Relaxed crystal structures

Y3TcRu2 (P-3m1), relaxed in r2SCAN:
{"group": "P-3m1", "cell": {"a": 4.832, "c": 5.87}, "sites": [["Y", "1a", 0, 0, 0], ["Y", "2d", "1/3", "2/3", 0.6712], ["Tc", "1b", 0, 0, 0.5], ["Ru", "2d", "1/3", "2/3", 0.1745]]}

Y2Os3Be (R-3m), relaxed in r2SCAN:
{"group": "R-3m", "cell": {"a": 5.289, "c": 12.654}, "sites": [["Y", "6c", 0, 0, 0.3764], ["Os", "9d", 0.5, 0, 0.5], ["Be", "3a", 0, 0, 0]]}

YRuP (P4/nmm), relaxed in PBEsol:
{"group": "P4/nmm", "origin": 2, "cell": {"a": 3.97, "c": 6.68}, "sites": [["Y", "2c", 0.25, 0.25, 0.6684], ["Ru", "2a", 0.75, 0.25, 0], ["P", "2c", 0.25, 0.25, 0.1979]]}

Y2ReOs2Al (C2/m), relaxed in r2SCAN:
{"group": "C2/m", "cell": {"a": 9.248, "b": 5.557, "c": 5.353, "beta": 127.26}, "sites": [["Y", "4i", 0.6197, 0, 0.3757], ["Os", "4e", 0.25, 0.25, 0], ["Re", "2c", 0, 0, 0.5], ["Al", "2a", 0, 0, 0]]}

Y2Os3Be (P63/mmc), relaxed in r2SCAN:
{"group": "P6_3/mmc", "cell": {"a": 5.275, "c": 8.524}, "sites": [["Y", "4f", "1/3", "2/3", 0.0665], ["Os", "6h", 0.8332, 0.6664, 0.25], ["Be", "2a", 0, 0, 0]]}

Y2TcRu2Al (C2/m), relaxed in PBEsol:
{"group": "C2/m", "cell": {"a": 8.931, "b": 5.589, "c": 5.292, "beta": 126.87}, "sites": [["Y", "4i", 0.6196, 0, 0.3705], ["Ru", "4e", 0.25, 0.25, 0], ["Tc", "2c", 0, 0, 0.5], ["Al", "2a", 0, 0, 0]]}

Y2Os3Be (R-3m), relaxed in PBEsol:
{"group": "R-3m", "cell": {"a": 5.257, "c": 12.532}, "sites": [["Y", "6c", 0, 0, 0.3761], ["Os", "9d", 0.5, 0, 0.5], ["Be", "3a", 0, 0, 0]]}

YPtAl (P-62m), relaxed in r2SCAN:
{"group": "P-62m", "cell": {"a": 7.052, "c": 4.109}, "sites": [["Y", "3g", 0.5848, 0, 0.5], ["Al", "3f", 0.2361, 0, 0], ["Pt", "2c", "1/3", "2/3", 0], ["Pt", "1b", 0, 0, 0.5]]}
